Relaxed structures: amorphous SiO2/HfO2 with an oxide layer of 75% Tb and 25% Sr

Each slab has the added oxide between SiO2 below and HfO2 above. Learned potentials melted, quenched and relaxed it. DFT then relaxed only its middle, for up to 12 steps.

A slab (Hf24O107Si24Sr2Tb6), relaxed in r2SCAN:
163
Lattice="10.5 0 0 0 10.5 0 0 0 29" pbc="T T F"
O 6.786 10.088 5.146
O 4.285 0.281 5.339
O 1.712 0.873 5.274
O 9.535 0.22 5.351
O 4.627 8.132 5.405
O 7.779 2.079 5.705
O 3.583 2.873 5.698
O 4.343 5.45 5.653
O 2.183 6.984 5.721
Si 5.308 9.598 5.757
Si 8.001 0.454 5.884
Si 3.167 1.306 5.907
O 9.868 6.897 6.03
Si 0.483 0.132 6.086
Si 3.774 6.914 6.117
O 8.024 4.979 6.297
O 0.832 9.074 6.359
Si 4.42 4.039 6.481
Si 0.841 7.464 6.509
Si 7.532 3.424 6.629
O 5.934 3.531 6.688
Si 8.569 6.41 6.92
O 7.524 7.674 7.162
O 5.565 9.463 7.354
O 7.997 10.326 7.413
O 0.487 0.898 7.533
O 3.092 1.121 7.512
O 3.866 6.94 7.761
Si 7.041 9.083 7.915
O 8.294 2.97 7.981
O 3.903 4.361 7.995
O 1.005 6.893 8.033
O 9.058 6.115 8.43
Si 1.804 0.98 8.477
Si 3.947 5.738 8.868
O 1.176 4.714 8.971
O 5.548 5.763 9.047
Si 8.737 4.33 9.058
Si 1.355 6.252 9.431
O 2.166 10.166 9.401
O 1.579 2.187 9.514
O 6.96 8.819 9.528
Si 0.945 3.542 10.042
O 9.818 3.596 10.032
O 2.91 6.185 9.988
O 7.671 4.83 10.173
Si 6.146 5.33 10.444
O 4.436 8.948 10.411
O 0.555 6.845 10.714
Si 5.938 8.516 10.811
Si 3.035 9.79 10.764
O 6.186 6.84 11.154
O 5.325 4.299 11.303
O 1.739 3.959 11.389
O 3.331 0.62 11.584
O 6.294 1.401 11.64
O 2.172 8.712 11.634
Sr 8.672 7.257 11.7
Si 1.207 7.542 12.141
O 6.569 9.118 12.159
Tb 4.447 2.311 12.257
Si 2.079 4.678 12.834
O 2.092 6.314 12.813
O 10.476 7.951 13.026
Si 6.938 1.098 13.066
O 3.502 4.199 13.352
O 9.139 5.448 13.414
O 8.386 0.543 13.464
Sr 6.098 5.364 13.452
O 6.791 2.733 13.682
O 7.261 7.432 13.733
O 0.944 4.055 13.773
O 5.861 0.169 13.919
Si 6.356 8.875 13.955
O 4.813 8.381 14.272
Si 10.026 4.526 14.394
O 3.762 1.981 14.575
O 9.315 3.07 14.714
Si 7.71 3.129 15.002
Tb 8.843 7.08 15.186
Tb 4.019 10.447 15.255
O 7.387 4.649 15.402
O 4.859 5.32 15.45
Tb 3.379 7.08 15.402
O 7.092 9.087 15.436
Tb 8.86 0.092 15.543
O 2.342 9.025 15.544
Hf 3.685 3.719 15.57
O 2.299 5.169 15.709
O 10.246 5.426 15.761
O 7.422 1.867 15.956
O 10.082 8.697 15.957
O 5.035 3.267 17.147
O 5.163 0.036 17.229
O 4.852 7.443 17.156
Hf 1.141 9.061 17.181
O 10.39 0.39 17.276
Tb 6.267 5.303 17.264
O 7.7 7.17 17.306
O 2.468 0.287 17.432
O 2.509 3.336 17.373
Hf 1.186 5.116 17.403
O 10.477 3.432 17.528
O 2.064 7.125 17.467
O 7.73 10.474 17.564
Hf 6.373 8.834 17.664
Hf 6.48 1.788 17.816
O 7.553 3.542 17.836
Hf 1.102 1.837 18.012
O 10.093 5.608 18.649
O 10.128 8.73 18.786
O 4.753 5.373 18.92
Hf 3.635 7.166 18.914
Hf 3.8 0.046 19.004
Hf 3.82 3.571 19.005
Hf 9.05 3.711 19.024
Hf 8.854 7.117 19.043
Hf 9.097 0.04 19.053
O 4.93 1.791 19.219
O 4.95 8.834 19.187
O 2.276 5.171 19.323
O 10.173 1.794 19.421
O 7.587 8.806 19.446
O 2.41 8.907 19.371
O 7.652 1.669 19.489
O 2.42 1.838 19.531
O 7.703 5.408 19.517
O 3.542 0.068 21.117
O 8.791 0.066 21.115
O 3.542 3.571 21.118
O 8.793 3.567 21.114
O 3.542 7.07 21.117
O 8.791 7.066 21.115
O 1.014 0.069 21.312
O 6.263 0.067 21.31
O 1.014 3.567 21.313
O 6.264 3.566 21.312
O 1.014 7.069 21.312
O 6.263 7.066 21.31
Hf 2.126 1.818 21.601
Hf 7.376 1.817 21.597
Hf 2.127 5.32 21.601
Hf 7.377 5.317 21.597
Hf 2.128 8.819 21.6
Hf 7.376 8.818 21.598
Hf 4.79 0.066 22.702
Hf 10.04 0.066 22.701
Hf 4.791 3.567 22.702
Hf 10.039 3.566 22.701
Hf 4.79 7.066 22.701
Hf 10.039 7.066 22.7
O 0.685 1.816 23.125
O 3.493 1.82 23.075
O 5.935 1.817 23.123
O 8.742 1.82 23.072
O 0.683 5.317 23.123
O 3.493 5.324 23.077
O 5.935 5.316 23.123
O 8.743 5.318 23.073
O 0.685 8.817 23.125
O 3.493 8.82 23.076
O 5.936 8.816 23.121
O 8.742 8.818 23.073

A slab (Hf24O107Si24Sr2Tb6), relaxed in r2SCAN:
163
Lattice="10.5 0 0 0 10.5 0 0 0 29" pbc="T T F"
O 10.209 9.089 5.201
O 7.659 10.104 5.192
O 9.969 1.146 5.289
O 5.818 1.536 5.306
O 5.078 9.391 5.266
O 4.571 6.675 5.382
O 2.568 8.235 5.402
O 1.618 2.688 5.552
Si 9.177 10.267 5.722
Si 6.171 0 5.767
O 4.926 4.071 5.753
O 2.42 5.132 5.793
O 7.561 3.459 5.941
Si 4.148 8.184 5.856
Si 1.2 8.951 5.916
O 1.77 10.483 5.927
Si 0.911 1.338 6.058
Si 6.017 2.934 6.145
Si 4.015 5.354 6.17
Si 1.333 4.062 6.386
O 10.188 4.301 6.393
Si 8.727 3.839 7.03
O 0.701 8.116 7.22
O 6.209 0.022 7.397
O 9.097 10.41 7.362
O 4.386 8.223 7.478
O 0.667 1.459 7.657
O 5.759 2.565 7.716
O 4.184 5.686 7.779
O 1.819 3.884 7.908
O 8.077 5.046 7.891
O 8.884 2.545 8.004
Si 9.695 1.157 8.248
Si 5.887 1.155 8.507
Si 4.749 7.035 8.539
O 6.361 6.863 8.749
Si 0.97 7.788 8.754
O 1.684 6.33 8.898
Si 7.203 5.564 9.214
O 4.614 0.591 9.309
Si 1.852 4.717 9.315
O 10.003 7.787 9.454
O 7.081 1.197 9.602
O 1.882 8.825 9.568
O 9.664 0.652 9.756
O 6.189 4.428 9.903
O 3.38 4.415 9.98
O 4.18 7.581 9.971
O 0.675 4.365 10.288
O 7.907 9.269 10.317
Si 8.202 0.382 10.41
O 8.12 6.377 10.384
Si 8.78 7.904 10.465
Si 4.733 3.926 10.699
Si 2.969 8.45 10.738
Si 4.507 0.619 10.93
O 4.662 2.297 11.124
O 3.338 10.003 11.238
O 8.378 1.135 11.828
O 2.424 7.449 11.889
O 5.674 10.465 11.88
Sr 0.065 5.742 12.013
O 9.439 8.102 11.984
O 4.975 4.668 12.128
O 0.191 2.354 12.936
O 1.927 4.628 13.001
Si 9.329 1.471 13.104
Tb 3.699 6.115 13.238
O 7.298 8.908 13.185
Si 5.729 9.431 13.189
Tb 6.805 3.954 13.327
O 4.787 8.126 13.326
Si 8.894 8.878 13.331
O 8.483 5.387 13.535
Si 1.465 3.213 13.644
O 2.66 2.181 13.749
O 9.561 10.379 13.658
O 8.408 2.386 14.053
O 5.438 10.306 14.502
O 5.981 5.769 14.58
O 9.314 8.034 14.646
O 5.663 3.086 14.883
Tb 4.177 1.516 15.03
O 0.848 3.797 15.126
Hf 7.797 6.409 15.077
O 3.284 5.615 15.644
O 0.501 1.143 15.929
Tb 9.451 2.803 16.021
Sr 4.562 8.585 16.003
O 7.069 7.995 16.207
Tb 9.779 9.877 16.159
Tb 5.135 4.534 16.343
O 7.924 4.901 16.392
O 3.262 0.085 16.46
O 8.287 0.902 16.493
O 3.287 2.915 16.732
Hf 1.925 4.502 16.704
Hf 1.927 1.125 17.438
O 0.799 5.853 17.627
O 0.793 2.974 17.781
O 0.838 9.938 17.813
O 5.963 6.239 17.928
O 6.064 2.917 17.953
O 6.036 9.941 17.98
O 8.588 2.975 18.087
Hf 7.236 8.109 18.153
Hf 7.463 1.149 18.278
O 8.731 9.436 18.276
Hf 7.599 4.763 18.486
O 8.591 6.66 18.531
O 3.805 4.678 18.79
O 3.856 8.149 18.937
O 3.622 1.146 19.073
Hf 4.71 2.879 19.417
Hf 10.447 6.192 19.396
Hf 10.182 2.891 19.503
Hf 4.699 6.39 19.483
Hf 4.708 9.936 19.467
Hf 10.301 9.951 19.504
O 8.947 1.091 19.62
O 9.05 4.627 19.819
O 0.958 1.146 19.898
O 0.595 8.076 19.95
O 6.071 1.146 19.962
O 1.004 4.542 20.028
O 6.135 4.617 19.983
O 6.192 8.077 19.961
O 4.958 2.854 21.6
O 10.208 2.852 21.596
O 4.961 6.352 21.599
O 10.213 6.355 21.599
O 4.961 9.855 21.601
O 10.211 9.856 21.599
O 2.236 2.854 21.798
O 7.487 2.853 21.796
O 2.24 6.352 21.797
O 7.489 6.353 21.794
O 2.239 9.854 21.797
O 7.488 9.853 21.803
Hf 1.125 1.102 22.082
Hf 6.376 1.103 22.085
Hf 1.126 4.603 22.083
Hf 6.375 4.603 22.083
Hf 1.128 8.103 22.083
Hf 6.377 8.103 22.084
Hf 3.711 2.853 23.187
Hf 8.963 2.852 23.183
Hf 3.713 6.351 23.186
Hf 8.962 6.352 23.184
Hf 3.713 9.853 23.186
Hf 8.965 9.852 23.187
O 2.568 1.103 23.609
O 5.009 1.105 23.558
O 7.819 1.105 23.611
O 10.261 1.104 23.556
O 2.567 4.604 23.612
O 5.008 4.602 23.556
O 7.817 4.603 23.607
O 10.258 4.603 23.554
O 2.569 8.104 23.608
O 5.01 8.101 23.557
O 7.819 8.1 23.61
O 10.26 8.104 23.555

A slab (Hf24O107Si24Sr2Tb6), relaxed in r2SCAN:
163
Lattice="10.5 0 0 0 10.5 0 0 0 30" pbc="T T F"
O 7.376 3.233 5.439
O 6.539 0.26 5.848
Si 7.037 1.801 6.225
O 9.09 5.178 6.34
O 6.461 5.6 6.394
Si 7.638 4.477 6.481
O 8.537 1.467 6.752
O 10.352 9.984 6.809
O 4.227 7.091 6.853
O 6.605 8.215 6.912
O 0.634 2.072 7.033
O 5.668 2.308 6.965
O 10.481 7.232 7.068
Si 6.073 9.755 7.064
Si 5.798 6.813 7.223
O 4.453 9.65 7.201
Si 9.944 0.983 7.339
O 2.06 8.692 7.335
O 3.15 3.108 7.43
O 0.946 4.693 7.441
Si 10.15 5.696 7.465
Si 0.469 8.68 7.585
Si 3.575 8.362 7.671
Si 1.544 3.213 7.771
O 7.687 3.846 7.979
Si 4.573 2.698 8.09
O 6.627 10.364 8.48
O 5.784 6.479 8.83
O 9.738 0.863 8.94
O 4.537 1.378 9.046
O 5.279 3.87 9.005
O 9.519 5.755 8.958
O 0.088 8.867 9.167
O 3.736 7.984 9.26
O 1.504 2.949 9.358
Si 6.876 3.673 9.363
Si 5.978 0.838 9.612
O 6.982 2.131 9.815
Si 4.732 6.936 10.001
Si 10.367 10.256 9.98
O 7.456 4.796 10.381
Si 8.834 5.681 10.409
O 1.252 0.476 10.492
Si 1.61 2.05 10.71
O 3.696 5.821 10.655
O 5.952 0.153 11.06
O 8.68 7.146 11.107
O 5.575 7.586 11.15
O 9.858 4.838 11.277
O 9.589 9.703 11.284
O 3.053 2.18 11.409
O 0.561 2.612 11.829
Si 9.369 8.285 12.09
Si 3.235 5.481 12.161
Si 0.325 4.147 12.32
O 1.668 5.084 12.343
Si 6.296 0.78 12.57
O 7.779 1.321 12.771
O 5.279 2.033 12.775
Si 3.819 2.635 12.777
O 4.055 4.24 12.764
O 0.169 7.771 12.895
O 3.519 6.791 13.114
Tb 6.119 8.074 13.062
O 8.245 8.618 13.229
O 5.843 10.089 13.56
O 10.159 4.128 13.773
O 2.888 2.174 14.041
Sr 1.831 9.329 13.952
Tb 9.118 1.998 14.293
Tb 0.193 6.236 14.698
O 5.662 6.528 14.659
Si 4.048 6.777 14.709
O 10.202 10.482 14.755
O 3.846 8.339 15.148
Hf 8.546 9.251 15.249
O 4.669 1.091 15.543
O 3.187 5.698 15.518
O 8.814 7.159 15.548
O 7.769 0.614 15.565
Si 3.179 1.689 15.598
O 2.245 0.389 15.949
O 8.12 3.26 15.907
O 1.196 7.818 15.902
O 0.207 2.31 16.045
O 6.728 8.792 16.168
Hf 6.059 0.226 16.527
O 5.743 4.392 16.536
Tb 6.84 6.598 16.643
O 3.073 2.896 16.676
O 10.327 5.307 16.652
Hf 0.311 0.396 16.78
Si 6.898 3.362 16.997
O 9.506 9.378 17.015
Hf 3.714 4.705 17.22
Hf 9.79 3.556 17.267
Tb 3.206 8.511 17.309
O 6.407 1.955 17.649
Tb 10.29 7.443 17.582
O 4.767 6.763 17.78
O 7.827 4.191 18.099
O 4.862 9.935 18.089
O 9.602 1.412 18.188
O 2.135 5.641 18.211
O 1.445 9.8 18.231
O 8.283 6.701 18.639
O 4.591 4.467 19.031
O 10.372 4.08 19.203
O 8.345 9.304 19.448
O 0.742 7.574 19.696
O 3.411 8.197 19.708
Hf 8.645 0.744 19.793
Hf 4.711 6.33 19.797
Hf 1.206 5.589 19.947
Hf 8.428 4.453 20.054
Hf 4.902 9.628 20.102
O 7.896 2.591 20.191
O 6.057 7.943 20.226
Hf 1.524 9.411 20.173
Sr 5.403 2.662 20.288
Hf 8.039 7.646 20.329
O 6.452 0.367 20.643
O 6.684 5.506 20.643
O 3.155 0.138 20.674
O 10.346 0.183 20.691
O 3.034 5.671 20.777
O 9.758 5.878 20.809
O 1.335 4.166 22.357
O 4.829 4.167 22.356
O 8.332 4.171 22.351
O 1.329 9.417 22.354
O 4.838 9.418 22.352
O 8.328 9.419 22.354
O 4.834 1.442 22.547
O 8.332 1.447 22.538
O 1.334 6.692 22.549
O 4.832 6.694 22.545
O 8.331 6.695 22.547
O 1.331 1.442 22.554
Hf 3.081 0.33 22.837
Hf 6.584 0.327 22.836
Hf 10.079 0.329 22.838
Hf 3.083 5.577 22.841
Hf 6.581 5.579 22.837
Hf 10.082 5.581 22.837
Hf 1.332 2.915 23.941
Hf 4.834 2.912 23.939
Hf 8.332 2.913 23.933
Hf 1.332 8.164 23.937
Hf 4.833 8.163 23.937
Hf 8.331 8.164 23.938
O 3.081 4.205 24.315
O 6.58 4.204 24.307
O 10.08 4.207 24.308
O 3.082 9.456 24.306
O 6.581 9.456 24.312
O 10.077 9.457 24.309
O 3.084 1.764 24.364
O 6.586 1.762 24.361
O 10.077 1.766 24.364
O 3.084 7.016 24.365
O 6.58 7.013 24.364
O 10.082 7.015 24.363

A slab (Hf24O107Si24Sr2Tb6), relaxed in r2SCAN:
163
Lattice="10.5 0 0 0 10.5 0 0 0 29" pbc="T T F"
O 6.931 1.698 5.156
O 6.355 4.455 5.386
O 7.755 9.486 5.38
O 8.863 3.273 5.505
O 6.727 7.056 5.655
O 9.401 7.14 5.743
Si 7.271 3.165 5.8
Si 6.895 0.259 5.958
O 0.881 2.665 5.993
Si 8.002 7.991 6.042
O 5.298 10.439 5.96
O 4.234 6.1 6.07
Si 5.842 5.8 6.201
O 1.516 6.285 6.209
O 3.029 1.208 6.578
Si 10.006 3.238 6.642
O 3.01 3.944 6.601
Si 10.464 6.344 6.749
Si 2.876 5.554 6.794
Si 2.219 2.569 6.912
O 10.113 4.796 7.088
Si 4.367 0.51 7.164
O 7.133 3.147 7.413
O 7.339 0.576 7.516
O 8.03 8.326 7.627
O 6.109 5.636 7.788
O 9.803 2.257 7.961
O 5.075 1.674 8.066
O 4.183 9.731 8.126
O 10.271 7.116 8.173
Si 6.678 1.872 8.283
O 2.779 5.827 8.394
O 1.797 2.549 8.492
Si 8.895 7.682 8.832
Si 0.346 2.383 9.197
Si 6.252 6.278 9.239
O 5.366 7.645 9.285
Si 4.28 8.822 9.44
O 7.804 6.644 9.461
O 2.818 8.152 9.726
O 7.105 2.115 9.803
Si 2.511 6.54 9.819
O 0.073 3.713 10.034
O 9.411 8.523 10.111
O 0.211 1.115 10.182
O 5.755 5.202 10.332
O 1.019 6.198 10.255
O 4.698 9.665 10.784
Si 0.103 5.043 10.923
O 3.485 6.105 11.043
O 7.37 9.658 11.045
Si 7.219 2.238 11.437
O 9.201 5.566 11.356
Si 8.756 8.962 11.523
Si 4.723 5.138 11.627
Si 10.207 1.115 11.739
O 8.725 1.739 11.846
Si 5.967 10.091 11.753
O 6.088 1.177 11.983
O 7.005 3.631 12.145
O 4.02 3.79 12.101
O 9.915 10.009 12.156
O 0.944 4.635 12.305
O 0.806 1.681 12.729
O 5.418 6.059 12.784
Sr 3.776 7.96 12.844
O 8.481 8.056 12.834
Tb 7.682 5.506 12.878
O 5.777 9.299 13.13
O 1.351 7.149 13.156
Tb 2.405 3.08 13.35
Si 0.74 5.706 13.548
Tb 0.528 8.967 14.03
O 2.606 9.776 13.97
O 9.713 5.662 14.051
O 1.72 4.973 14.636
Tb 7.432 9.27 14.651
O 2.824 1.78 15.032
Si 2.67 0.216 15.292
O 7.206 5.248 15.251
O 6.554 0.583 15.521
O 9.443 9.044 15.502
O 0.709 7.332 15.853
O 4.009 4.892 15.968
Tb 9.06 6.402 16.003
O 4.019 7.466 16.095
O 1.343 10.158 16.097
Hf 5.654 6.067 16.233
Hf 2.388 6.197 16.204
O 7.11 7.752 16.151
O 3.964 10.305 16.26
Si 5.429 0.442 16.615
Sr 7.576 3.217 17.168
Hf 0.143 9.003 17.291
O 5.379 1.767 17.58
O 9.534 4.838 17.566
O 5.864 4.739 17.719
O 1.923 4.944 17.721
Tb 3.865 3.551 17.831
O 5.829 9.806 17.759
O 8.891 9.966 17.849
O 9.472 2.091 17.93
O 2.163 7.593 17.934
O 2.052 2.238 18.018
O 9.225 7.462 17.997
O 5.679 7.228 18.141
Hf 3.998 8.449 18.123
Hf 7.465 8.567 18.344
Hf 0.41 3.426 18.352
O 0.669 10.167 18.944
O 3.741 10.146 19.158
Hf 9.138 0.788 19.406
Hf 5.713 0.807 19.544
Hf 2.175 0.906 19.512
O 3.926 4.965 19.514
Hf 9.273 5.967 19.5
Hf 2.115 6.162 19.542
O 7.622 4.81 19.619
Hf 5.867 5.739 19.572
O 7.359 1.992 19.78
O 0.448 4.763 19.834
O 7.327 9.99 19.792
O 3.817 7.499 19.931
O 0.389 2.065 20.014
O 4.024 2.069 19.965
O 0.446 7.293 20.018
O 7.477 7.313 19.958
O 2.183 0.943 21.62
O 5.686 0.944 21.62
O 9.181 0.937 21.617
O 2.178 6.192 21.618
O 5.684 6.194 21.615
O 9.187 6.187 21.616
O 2.184 3.468 21.809
O 5.683 3.47 21.806
O 9.183 3.463 21.812
O 2.184 8.718 21.809
O 5.683 8.72 21.807
O 9.185 8.714 21.809
Hf 0.434 2.349 22.101
Hf 3.933 2.353 22.101
Hf 7.432 2.35 22.102
Hf 0.433 7.598 22.102
Hf 3.932 7.604 22.099
Hf 7.432 7.601 22.097
Hf 2.183 4.936 23.2
Hf 5.683 4.937 23.197
Hf 9.184 4.935 23.2
Hf 2.184 10.185 23.202
Hf 5.684 10.186 23.2
Hf 9.183 10.184 23.2
O 0.431 0.975 23.572
O 3.934 0.977 23.572
O 7.434 0.977 23.576
O 0.435 3.784 23.627
O 3.934 3.787 23.626
O 7.43 3.787 23.627
O 0.431 6.226 23.577
O 3.932 6.228 23.568
O 7.433 6.228 23.568
O 0.434 9.034 23.628
O 3.934 9.036 23.628
O 7.432 9.035 23.623

A slab (Hf24O107Si24Sr2Tb6), relaxed in r2SCAN:
163
Lattice="10.5 0 0 0 10.5 0 0 0 30" pbc="T T F"
O 0.493 5.216 5.485
O 2.573 7.153 5.673
O 10.473 7.84 5.928
O 10.097 2.412 6.089
Si 1.056 6.641 6.111
O 5.292 7.533 6.193
O 3.752 9.564 6.225
O 7.954 8.522 6.338
Si 0.107 3.94 6.477
Si 3.743 7.962 6.525
O 7.368 5.939 6.553
O 5.491 1.182 6.692
Si 6.806 7.455 6.809
O 10.063 10.273 6.815
Si 9.496 8.738 6.881
O 2.925 1.389 6.964
Si 4.159 0.345 7.117
O 8.011 1.134 7.225
Si 9.605 1.288 7.197
O 1.523 3.655 7.181
O 6.892 3.44 7.346
O 9.396 4.462 7.415
Si 6.64 1.864 7.623
Si 7.82 4.749 7.578
O 1.114 6.364 7.703
Si 2.595 2.684 7.855
O 3.295 7.754 8.09
O 3.906 3.559 8.174
O 6.683 7.696 8.42
O 9.544 8.254 8.442
O 5.128 5.672 8.642
O 10.08 1.79 8.691
O 4.412 10.347 8.654
Si 2.109 6.927 8.835
O 7.615 5.301 9.097
O 6.284 1.548 9.188
O 2.072 2.208 9.291
Si 4.027 4.717 9.295
Si 6.416 6.373 9.305
O 2.676 5.569 9.506
O 0.758 10.23 9.525
Si 0.73 1.352 9.727
Si 0.018 8.775 9.662
Si 5.332 0.429 9.865
O 1.323 7.809 9.91
O 6.096 9.83 10.804
O 4.514 4.418 10.852
O 6.069 6.546 10.891
O 9.587 8.595 10.925
O 4.518 1.046 11.156
O 0.367 1.761 11.243
Si 4.87 5.827 11.747
O 3.582 6.675 12.042
Si 5.362 10.405 12.201
O 0.795 9.973 12.405
Si 9.926 8.934 12.478
Si 0.741 1.111 12.694
Sr 4.395 2.729 12.948
Tb 2.456 8.308 12.908
O 4.305 9.453 12.877
O 8.677 9.704 13.01
O 6.195 0.86 13.198
O 2.249 1.512 13.152
O 5.371 5.152 13.173
O 0.152 7.728 13.25
O 10.305 1.396 13.971
Tb 8.02 0.474 14.564
O 6.611 6.948 14.595
Si 5.66 5.656 14.721
O 2.414 8.474 15.036
Tb 2.085 1.214 15.31
O 3.416 2.997 15.337
O 6.076 4.323 15.549
O 8.407 8.92 15.498
O 4.32 6.028 15.66
Sr 0.104 7.94 15.674
Si 7.465 7.675 15.839
O 3.84 0.138 16.096
O 6.498 0.448 16.179
O 8.389 6.407 16.361
Tb 4.006 8.238 16.414
O 0.378 0.001 16.506
O 8.875 2.123 16.464
Hf 4.279 4.098 16.631
Tb 9.512 4.536 16.688
O 0.8 5.827 16.738
Si 5.122 0.762 16.848
O 0.883 2.538 16.848
O 6.263 8.25 16.773
Si 10.193 1.399 16.993
O 5.157 2.331 17.396
O 2.676 7.845 18.242
O 2.814 4.254 18.286
O 4.943 0.027 18.35
O 7.967 4.4 18.475
O 5.404 4.576 18.522
O 2.514 1.038 18.61
O 10.245 1.151 18.64
Hf 1.331 6.186 18.608
O 0.057 7.789 18.567
O 0.108 4.361 18.684
O 7.881 7.777 18.714
Tb 1.289 9.678 18.698
O 7.465 0.845 18.805
Hf 6.754 2.73 18.835
O 5.301 7.691 18.869
Hf 6.633 9.401 18.887
Hf 1.472 2.723 18.98
Hf 6.729 6.144 19.057
Hf 3.942 0.78 20.101
Hf 4.044 4.399 20.116
Hf 9.313 4.372 20.23
O 2.868 6.069 20.169
Hf 9.314 7.844 20.171
Hf 3.88 7.852 20.198
Hf 9.03 0.815 20.259
O 2.847 9.586 20.326
O 5.447 2.552 20.373
O 2.934 2.702 20.426
O 8.129 2.689 20.393
O 8.064 9.537 20.411
O 8.127 6.049 20.494
O 0.208 2.659 20.642
O 0.18 6.12 20.563
O 5.407 9.634 20.61
O 0.056 9.666 20.559
O 5.443 5.98 20.672
O 4.274 0.856 22.275
O 9.524 0.853 22.271
O 4.274 4.359 22.277
O 9.525 4.354 22.267
O 4.273 7.856 22.278
O 9.523 7.853 22.268
O 1.554 0.852 22.474
O 6.803 0.852 22.461
O 1.555 4.351 22.471
O 6.804 4.352 22.462
O 6.8 7.85 22.469
O 1.554 7.854 22.473
Hf 0.441 2.602 22.756
Hf 5.689 2.602 22.752
Hf 0.441 6.102 22.753
Hf 5.686 6.1 22.76
Hf 0.44 9.601 22.756
Hf 5.689 9.602 22.755
Hf 8.274 0.85 23.853
Hf 3.028 0.852 23.863
Hf 8.277 4.349 23.852
Hf 3.026 4.352 23.863
Hf 8.277 7.848 23.854
Hf 3.026 7.852 23.864
O 4.324 2.605 24.229
O 9.572 2.605 24.227
O 4.323 6.103 24.239
O 9.572 6.099 24.224
O 4.325 9.605 24.233
O 9.573 9.598 24.227
O 1.881 2.602 24.288
O 7.13 2.6 24.276
O 1.88 6.103 24.284
O 7.131 6.098 24.282
O 1.882 9.603 24.287
O 7.132 9.603 24.277

A slab (Hf24O107Si24Sr2Tb6), relaxed in r2SCAN:
163
Lattice="10.5 0 0 0 10.5 0 0 0 29" pbc="T T F"
O 1.396 0.926 5.166
O 4.021 1.155 5.207
O 2.792 8.955 5.212
O 6.609 2.054 5.361
O 0.823 3.657 5.471
Si 2.76 0.124 5.626
O 9.337 1.757 5.613
O 4.731 3.863 5.736
O 4.261 6.503 5.663
Si 0.438 2.083 5.856
Si 5.057 2.26 5.894
Si 2.963 7.455 6.043
O 1.676 6.366 6.06
O 9.622 5.495 6.272
Si 7.914 2.068 6.366
Si 0.707 5.04 6.41
Si 5.08 5.308 6.461
O 6.716 5.609 6.473
Si 8.201 5.135 7.043
O 8.079 3.522 7.07
O 2.84 0.066 7.245
O 0.707 1.94 7.438
O 5.08 1.998 7.506
O 3.342 8.028 7.52
O 7.493 1.018 7.557
O 5.368 9.921 7.82
O 1.086 4.467 7.922
O 4.499 5.243 7.99
Si 3.788 9.513 8.013
Si 6.01 0.874 8.236
O 8.447 5.785 8.499
Si 0.792 3.009 8.641
O 9.794 2.886 9.29
O 6.327 3.662 9.399
Si 5.017 4.527 9.413
O 9.37 8.181 9.373
O 3.551 9.842 9.585
Si 8.752 6.7 9.795
O 5.792 0.889 9.865
O 3.699 3.609 9.858
O 10.1 0.278 9.971
O 1.484 2.372 10.044
Si 10.097 9.195 10.414
Si 10.065 1.811 10.48
Si 4.646 10.438 10.611
O 5.156 5.565 10.695
O 9.864 5.99 10.715
O 7.413 6.87 10.674
O 1.155 8.8 10.721
Si 2.49 3.49 10.876
O 1.577 4.783 10.932
O 5.468 9.206 11.226
Sr 6.981 2.683 11.461
Si 6.414 6.027 11.654
O 3.873 0.764 11.759
O 9.377 2.209 11.799
Si 0.449 5.558 11.821
O 9.263 9.022 11.788
Si 1.69 8.337 12.195
O 2.794 2.988 12.361
O 1.239 6.825 12.446
O 7.193 4.909 12.528
O 3.277 8.379 12.467
Si 4.926 8.498 12.582
O 5.673 7.062 12.707
Si 3.816 1.86 12.985
O 10.401 4.752 13.059
O 5.283 2.438 13.246
O 0.896 9.282 13.279
Si 9.732 9.308 13.319
O 9.15 0.259 13.652
O 5.2 9.4 13.848
Tb 8.784 4.188 14.252
O 9.193 8.192 14.331
O 3.269 1.463 14.454
O 7.607 2.174 14.708
Si 8.897 1.19 14.963
O 10.084 2.299 15.075
Tb 3.592 5.688 15.361
O 2.082 7.263 15.439
Sr 6.906 8.471 15.387
Tb 5.525 2.052 15.472
Tb 3.546 9.107 15.452
O 4.867 7.303 15.734
Tb 0.053 7.42 15.898
Tb 1.579 1.983 15.96
O 9.095 5.483 15.96
O 8.689 0.103 16.13
O 1.741 10.242 16.14
O 5.076 4.145 16.164
O 5.267 10.471 16.233
O 2.229 4.134 16.34
O 3.226 1.32 17.729
O 10.471 8.911 17.746
O 7.238 3.768 17.776
O 7.127 6.324 17.819
O 7.128 9.013 17.844
O 0.146 1.048 17.919
O 0.019 3.739 17.86
Hf 5.556 5.007 17.929
O 3.588 5.953 17.863
O 0.19 6.314 17.875
O 3.593 9.034 17.851
O 7.042 1.061 18.008
Hf 8.86 4.975 18.014
Hf 1.71 4.931 18.104
Hf 1.782 10.143 18.145
Hf 5.436 10.145 18.192
Hf 8.83 10.274 18.151
O 5.162 3.432 19.187
Hf 0.048 2.38 19.431
Hf 7.096 2.443 19.4
O 1.962 3.454 19.444
Hf 3.599 7.483 19.365
Hf 7.11 7.585 19.417
Hf 3.549 2.2 19.471
Hf 0.057 7.618 19.459
O 1.823 8.643 19.578
O 5.335 8.63 19.619
O 8.828 3.498 19.662
O 8.836 8.756 19.665
O 5.22 0.91 19.849
O 8.861 0.981 19.841
O 5.369 6.134 19.81
O 8.865 6.185 19.785
O 1.843 0.892 19.905
O 1.855 6.159 19.867
O 0.079 2.058 21.526
O 3.588 2.058 21.528
O 7.078 2.059 21.529
O 0.083 7.31 21.526
O 3.586 7.307 21.527
O 7.08 7.309 21.527
O 0.083 4.779 21.715
O 3.585 4.777 21.717
O 7.087 4.779 21.719
O 0.079 10.03 21.729
O 3.582 10.029 21.726
O 7.077 10.028 21.728
Hf 1.83 0.641 22.01
Hf 5.33 0.645 22.015
Hf 8.827 0.642 22.012
Hf 1.834 5.893 22.004
Hf 5.335 5.895 22.004
Hf 8.834 5.893 22.005
Hf 0.081 3.306 23.109
Hf 3.583 3.307 23.111
Hf 7.083 3.307 23.113
Hf 0.079 8.552 23.116
Hf 3.581 8.553 23.115
Hf 7.077 8.553 23.116
O 1.831 2.007 23.482
O 5.331 2.01 23.492
O 8.828 2.007 23.485
O 1.831 4.449 23.529
O 5.333 4.453 23.53
O 8.835 4.451 23.535
O 1.83 7.253 23.482
O 5.332 7.256 23.486
O 8.831 7.255 23.484
O 1.83 9.696 23.538
O 5.328 9.7 23.544
O 8.826 9.697 23.54
